Relaxed structures: P-6m2 NbN(10-10) on P21/m Pt6Si5(001)

10 cells of NbN(10-10) on 4 of Pt6Si5(001), with [1-210] along [100]; the film is strained by +4.7% and −2.0% in the plane and −0.9% along its normal. The learned potential PET-MAD placed the film on the substrate, for up to three pairs of terminations. DFT then relaxed up to 6 Å on each side of the interface, with the rest of the substrate held and the rest of the film rigid, and the same atoms of each slab alone.

The strained slab of P-6m2 NbN(10-10) alone (50 N and 50 Nb atoms), relaxed in r2SCAN+rVV10:
100
Lattice="0 6.1741 0 -14.0724 0 0 0 0 24" pbc="T T F"
N -13.55 1.874 6.695
N -10.736 1.874 6.695
N -7.921 1.874 6.695
N -5.107 1.874 6.695
N -2.292 1.874 6.695
N -13.55 4.961 6.695
N -10.736 4.961 6.695
N -7.921 4.961 6.695
N -5.107 4.961 6.695
N -2.292 4.961 6.695
Nb -12.143 0.331 7.259
Nb -9.329 0.331 7.259
Nb -6.514 0.331 7.259
Nb -3.7 0.331 7.259
Nb -0.885 0.331 7.259
Nb -12.143 3.418 7.259
Nb -9.329 3.418 7.259
Nb -6.514 3.418 7.259
Nb -3.7 3.418 7.259
Nb -0.885 3.418 7.259
N -13.55 0.331 9.016
N -10.736 0.331 9.016
N -7.921 0.331 9.016
N -5.107 0.331 9.016
N -2.292 0.331 9.016
N -13.55 3.418 9.016
N -10.736 3.418 9.016
N -7.921 3.418 9.016
N -5.107 3.418 9.016
N -2.292 3.418 9.016
Nb -12.143 1.874 9.827
Nb -9.329 1.874 9.827
Nb -6.514 1.874 9.827
Nb -3.7 1.874 9.827
Nb -0.885 1.874 9.827
Nb -12.143 4.961 9.827
Nb -9.329 4.961 9.827
Nb -6.514 4.961 9.827
Nb -3.7 4.961 9.827
Nb -0.885 4.961 9.827
N -13.55 1.874 11.525
N -10.736 1.874 11.525
N -7.921 1.874 11.525
N -5.107 1.874 11.525
N -2.292 1.874 11.525
N -13.55 4.961 11.525
N -10.736 4.961 11.525
N -7.921 4.961 11.525
N -5.107 4.961 11.525
N -2.292 4.961 11.525
Nb -12.144 0.33 12.357
Nb -9.329 0.33 12.357
Nb -6.515 0.33 12.357
Nb -3.7 0.33 12.357
Nb -0.886 0.33 12.357
Nb -12.144 3.417 12.357
Nb -9.329 3.417 12.357
Nb -6.515 3.417 12.357
Nb -3.7 3.417 12.357
Nb -0.886 3.417 12.357
N -13.553 0.33 14.056
N -10.738 0.33 14.056
N -7.924 0.33 14.056
N -5.109 0.33 14.056
N -2.295 0.33 14.056
N -13.553 3.417 14.056
N -10.738 3.417 14.056
N -7.924 3.417 14.056
N -5.109 3.417 14.056
N -2.295 3.417 14.056
Nb -12.144 1.874 14.898
Nb -9.33 1.874 14.898
Nb -6.515 1.874 14.898
Nb -3.701 1.874 14.898
Nb -0.886 1.874 14.898
Nb -12.144 4.961 14.898
Nb -9.33 4.961 14.898
Nb -6.515 4.961 14.898
Nb -3.701 4.961 14.898
Nb -0.886 4.961 14.898
N -13.553 1.873 16.602
N -10.738 1.873 16.602
N -7.924 1.873 16.602
N -5.109 1.873 16.602
N -2.295 1.873 16.602
N -13.553 4.96 16.602
N -10.738 4.96 16.602
N -7.924 4.96 16.602
N -5.109 4.96 16.602
N -2.295 4.96 16.602
Nb -12.144 0.329 17.37
Nb -9.329 0.329 17.37
Nb -6.515 0.329 17.37
Nb -3.7 0.329 17.37
Nb -0.886 0.329 17.37
Nb -12.144 3.416 17.37
Nb -9.329 3.416 17.37
Nb -6.515 3.416 17.37
Nb -3.7 3.416 17.37
Nb -0.886 3.416 17.37

The interface (50 N, 50 Nb, 48 Pt and 40 Si atoms), relaxed in r2SCAN+rVV10:
188
Lattice="0 6.1741 0 -14.0724 0 0 0 0 40.32" pbc="T T F"
Pt -11.425 2.641 7.066
Pt -7.907 2.641 7.066
Pt -4.389 2.641 7.066
Pt -0.871 2.641 7.066
Si -13.183 4.181 7.056
Si -9.665 4.181 7.056
Si -6.147 4.181 7.056
Si -2.629 4.181 7.056
Pt -13.187 0.325 7.493
Pt -9.669 0.325 7.493
Pt -6.151 0.325 7.493
Pt -2.633 0.325 7.493
Pt -11.433 4.784 9.016
Pt -7.915 4.784 9.016
Pt -4.397 4.784 9.016
Pt -0.879 4.784 9.016
Si -11.428 0.949 9.064
Si -7.91 0.949 9.064
Si -4.391 0.949 9.064
Si -0.873 0.949 9.064
Pt -13.189 2.506 9.363
Pt -9.671 2.506 9.363
Pt -6.152 2.506 9.363
Pt -2.634 2.506 9.363
Si -13.192 4.447 10.718
Si -9.674 4.447 10.718
Si -6.156 4.447 10.718
Si -2.638 4.447 10.718
Pt -11.435 5.998 11.524
Pt -7.917 5.998 11.524
Pt -4.399 5.998 11.524
Pt -0.881 5.998 11.524
Si -13.193 1.69 11.561
Si -9.675 1.69 11.561
Si -6.157 1.69 11.561
Si -2.639 1.69 11.561
Pt -13.193 4.272 13.117
Pt -9.675 4.272 13.117
Pt -6.157 4.272 13.117
Pt -2.639 4.272 13.117
Pt -11.434 1.943 13.192
Pt -7.916 1.943 13.192
Pt -4.398 1.943 13.192
Pt -0.879 1.943 13.192
Si -11.434 5.726 14.021
Si -7.916 5.726 14.021
Si -4.398 5.726 14.021
Si -0.879 5.726 14.021
Si -13.193 2.625 14.88
Si -9.675 2.625 14.88
Si -6.157 2.625 14.88
Si -2.639 2.625 14.88
Pt -4.398 1.16 15.784
Pt -11.433 1.235 15.925
Pt -7.935 1.207 15.86
Pt -0.859 1.206 15.858
Pt -13.131 4.939 15.866
Pt -9.733 4.94 15.861
Pt -6.174 4.95 15.863
Pt -2.619 4.95 15.864
Si -7.916 3.554 16.853
Si -0.877 3.557 16.855
Si -4.395 3.847 17.041
Si -11.434 3.567 17.088
Si -6.142 0.472 17.61
Si -2.647 0.472 17.608
Si -13.162 0.353 17.804
Si -9.697 0.351 17.804
Pt -4.393 2.028 18.362
Pt -7.94 1.834 18.533
Pt -0.85 1.835 18.529
Pt -13.312 4.193 18.591
Pt -9.558 4.193 18.58
Pt -11.426 1.78 18.707
Pt -6.416 4.217 18.703
Pt -2.376 4.214 18.713
Pt -5.795 0.37 20.068
Pt -2.978 0.375 20.067
Si -11.429 4.296 20.085
Pt -13.245 0.139 20.341
Pt -9.6 0.127 20.345
Si -7.584 5.071 20.608
Si -1.187 5.074 20.605
Si -4.385 4.635 20.681
Si -7.667 1.54 20.805
Si -1.106 1.542 20.805
Si -4.389 2.21 20.791
Si -11.426 2.094 21.113
N -7.294 4.908 22.395
N -1.475 4.909 22.394
N -12.712 2.018 22.506
N -10.132 2.018 22.502
N -7.316 1.984 22.451
N -1.455 1.986 22.451
N -4.384 4.947 22.477
N -4.385 1.966 22.553
N -12.812 5.021 22.646
N -10.031 5.022 22.643
Nb -5.814 0.369 23.098
Nb -2.956 0.369 23.097
Nb -11.421 0.364 23.243
Nb -8.676 0.367 23.195
Nb -0.094 0.368 23.194
Nb -8.683 3.492 23.236
Nb -5.819 3.465 23.194
Nb -2.95 3.466 23.194
Nb -0.087 3.493 23.237
Nb -11.421 3.571 23.293
N -7.196 0.38 24.842
N -4.385 0.375 24.821
N -1.573 0.38 24.841
N -12.824 0.413 24.921
N -10.018 0.413 24.92
N -7.197 3.475 24.871
N -4.385 3.476 24.873
N -1.573 3.475 24.871
N -12.831 3.482 24.958
N -10.011 3.482 24.957
Nb -8.602 1.928 25.732
Nb -5.79 1.918 25.7
Nb -2.98 1.917 25.7
Nb -0.167 1.928 25.732
Nb -8.603 5.027 25.736
Nb -5.791 5.026 25.701
Nb -2.979 5.026 25.701
Nb -0.167 5.027 25.736
Nb -11.421 1.939 25.759
Nb -11.421 5.033 25.769
N -12.828 1.935 27.417
N -10.014 1.935 27.417
N -7.199 1.935 27.417
N -4.385 1.935 27.417
N -1.57 1.935 27.417
N -12.828 5.022 27.417
N -10.014 5.022 27.417
N -7.199 5.022 27.417
N -4.385 5.022 27.417
N -1.57 5.022 27.417
Nb -11.422 0.391 28.249
Nb -8.607 0.391 28.249
Nb -5.793 0.391 28.249
Nb -2.978 0.391 28.249
Nb -0.164 0.391 28.249
Nb -11.422 3.478 28.249
Nb -8.607 3.478 28.249
Nb -5.793 3.478 28.249
Nb -2.978 3.478 28.249
Nb -0.164 3.478 28.249
N -12.831 0.391 29.949
N -10.016 0.391 29.949
N -7.202 0.391 29.949
N -4.387 0.391 29.949
N -1.573 0.391 29.949
N -12.831 3.478 29.949
N -10.016 3.478 29.949
N -7.202 3.478 29.949
N -4.387 3.478 29.949
N -1.573 3.478 29.949
Nb -11.422 1.935 30.791
Nb -8.608 1.935 30.791
Nb -5.793 1.935 30.791
Nb -2.979 1.935 30.791
Nb -0.164 1.935 30.791
Nb -11.422 5.021 30.791
Nb -8.608 5.021 30.791
Nb -5.793 5.021 30.791
Nb -2.979 5.021 30.791
Nb -0.164 5.021 30.791
N -12.83 1.933 32.495
N -10.016 1.933 32.495
N -7.202 1.933 32.495
N -4.387 1.933 32.495
N -1.573 1.933 32.495
N -12.83 5.021 32.495
N -10.016 5.021 32.495
N -7.202 5.021 32.495
N -4.387 5.021 32.495
N -1.573 5.021 32.495
Nb -11.422 0.39 33.262
Nb -8.607 0.39 33.262
Nb -5.793 0.39 33.262
Nb -2.978 0.39 33.262
Nb -0.164 0.39 33.262
Nb -11.422 3.477 33.262
Nb -8.607 3.477 33.262
Nb -5.793 3.477 33.262
Nb -2.978 3.477 33.262
Nb -0.164 3.477 33.262

The interface (50 N, 50 Nb, 48 Pt and 40 Si atoms), relaxed in r2SCAN+rVV10:
188
Lattice="0 6.1741 0 -14.0724 0 0 0 0 40.32" pbc="T T F"
Si -13.189 3.258 6.896
Si -9.671 3.258 6.896
Si -6.152 3.258 6.896
Si -2.634 3.258 6.896
Si -13.189 0.713 7.466
Si -9.671 0.713 7.466
Si -6.153 0.713 7.466
Si -2.635 0.713 7.466
Pt -11.429 4.916 7.481
Pt -7.911 4.916 7.481
Pt -4.393 4.916 7.481
Pt -0.875 4.916 7.481
Pt -11.436 0.927 9.19
Pt -7.918 0.927 9.19
Pt -4.4 0.927 9.19
Pt -0.882 0.927 9.19
Pt -13.191 3.326 9.266
Pt -9.673 3.326 9.266
Pt -6.155 3.326 9.266
Pt -2.637 3.326 9.266
Si -11.431 4.798 10.03
Si -7.913 4.798 10.03
Si -4.395 4.798 10.03
Si -0.877 4.798 10.03
Si -13.191 1.645 10.928
Si -9.673 1.645 10.928
Si -6.155 1.645 10.928
Si -2.637 1.645 10.928
Pt -13.193 4.007 11.917
Pt -9.675 4.007 11.917
Pt -6.157 4.007 11.917
Pt -2.639 4.007 11.917
Pt -11.434 0.27 11.965
Pt -7.916 0.27 11.965
Pt -4.398 0.27 11.965
Pt -0.879 0.27 11.965
Si -11.434 2.601 12.93
Si -7.916 2.601 12.93
Si -4.398 2.601 12.93
Si -0.879 2.601 12.93
Si -13.193 5.674 13.789
Si -9.675 5.674 13.789
Si -6.157 5.674 13.789
Si -2.639 5.674 13.789
Pt -13.193 3.282 14.618
Pt -9.675 3.282 14.618
Pt -6.157 3.282 14.618
Pt -2.639 3.282 14.618
Pt -11.434 0.954 14.693
Pt -7.916 0.954 14.693
Pt -4.398 0.954 14.693
Pt -0.879 0.954 14.693
Si -11.436 3.526 16.239
Si -7.913 3.526 16.239
Si -4.397 3.545 16.234
Si -0.88 3.545 16.234
Pt -13.197 5.443 16.317
Pt -9.675 5.448 16.299
Pt -6.153 5.443 16.317
Pt -2.639 5.43 16.285
Si -11.424 0.822 17.101
Si -7.926 0.822 17.102
Si -4.415 0.828 17.101
Si -0.863 0.828 17.101
Pt -11.4 2.741 18.446
Pt -7.949 2.741 18.446
Pt -4.447 2.753 18.422
Pt -0.83 2.753 18.422
Si -9.675 4.324 18.523
Si -2.639 4.282 18.546
Si -13.162 4.318 18.612
Si -6.188 4.318 18.612
Pt -9.675 0.532 18.829
Pt -2.639 0.453 18.766
Pt -13.144 0.49 18.858
Pt -6.205 0.49 18.858
Pt -11.329 4.876 20.224
Pt -8.021 4.876 20.224
Pt -4.412 4.953 20.209
Pt -0.865 4.954 20.208
Pt -2.639 2.598 20.551
Pt -13.19 2.675 20.718
Pt -6.161 2.675 20.718
Pt -9.675 2.462 20.836
Si -4.334 1.022 20.934
Si -0.944 1.022 20.935
Si -11.669 0.889 20.989
Si -7.683 0.889 20.989
N -12.388 0.567 22.672
N -6.964 0.567 22.672
N -4.084 0.653 22.681
N -1.196 0.653 22.681
N -12.535 3.625 22.697
N -9.676 3.593 22.726
N -6.817 3.625 22.697
N -4.03 3.742 22.81
N -1.249 3.741 22.811
N -9.676 0.502 22.923
Nb -13.898 5.195 23.341
Nb -5.454 5.195 23.341
Nb -11.054 2.127 23.419
Nb -8.298 2.127 23.419
Nb -13.877 2.169 23.406
Nb -5.475 2.169 23.406
Nb -2.64 2.203 23.375
Nb -11.064 5.181 23.354
Nb -8.288 5.181 23.354
Nb -2.64 5.218 23.363
N -12.492 2.124 25.096
N -9.676 2.126 25.127
N -6.86 2.124 25.096
N -4.046 2.141 25.091
N -1.234 2.141 25.091
N -12.492 5.21 25.059
N -9.676 5.164 25.108
N -6.859 5.21 25.059
N -4.05 5.252 25.073
N -1.229 5.252 25.073
Nb -13.897 0.587 25.91
Nb -11.084 0.568 25.922
Nb -8.268 0.568 25.922
Nb -5.455 0.587 25.91
Nb -2.64 0.604 25.91
Nb -13.9 3.686 25.913
Nb -11.086 3.668 25.924
Nb -8.265 3.668 25.924
Nb -5.452 3.686 25.913
Nb -2.64 3.692 25.913
N -12.49 0.59 27.609
N -9.676 0.59 27.609
N -6.861 0.59 27.609
N -4.047 0.59 27.609
N -1.232 0.59 27.609
N -12.49 3.677 27.609
N -9.676 3.677 27.609
N -6.861 3.677 27.609
N -4.047 3.677 27.609
N -1.232 3.677 27.609
Nb -13.898 2.133 28.441
Nb -11.084 2.133 28.441
Nb -8.269 2.133 28.441
Nb -5.455 2.133 28.441
Nb -2.64 2.133 28.441
Nb -13.898 5.22 28.441
Nb -11.084 5.22 28.441
Nb -8.269 5.22 28.441
Nb -5.455 5.22 28.441
Nb -2.64 5.22 28.441
N -12.493 2.133 30.141
N -9.678 2.133 30.141
N -6.864 2.133 30.141
N -4.049 2.133 30.141
N -1.235 2.133 30.141
N -12.493 5.22 30.141
N -9.678 5.22 30.141
N -6.864 5.22 30.141
N -4.049 5.22 30.141
N -1.235 5.22 30.141
Nb -13.899 0.589 30.982
Nb -11.084 0.589 30.982
Nb -8.27 0.589 30.982
Nb -5.455 0.589 30.982
Nb -2.641 0.589 30.982
Nb -13.899 3.676 30.982
Nb -11.084 3.676 30.982
Nb -8.27 3.676 30.982
Nb -5.455 3.676 30.982
Nb -2.641 3.676 30.982
N -12.493 0.588 32.686
N -9.678 0.588 32.686
N -6.864 0.588 32.686
N -4.049 0.588 32.686
N -1.235 0.588 32.686
N -12.493 3.675 32.686
N -9.678 3.675 32.686
N -6.864 3.675 32.686
N -4.049 3.675 32.686
N -1.235 3.675 32.686
Nb -13.898 2.132 33.454
Nb -11.084 2.132 33.454
Nb -8.269 2.132 33.454
Nb -5.455 2.132 33.454
Nb -2.64 2.132 33.454
Nb -13.898 5.219 33.454
Nb -11.084 5.219 33.454
Nb -8.269 5.219 33.454
Nb -5.455 5.219 33.454
Nb -2.64 5.219 33.454
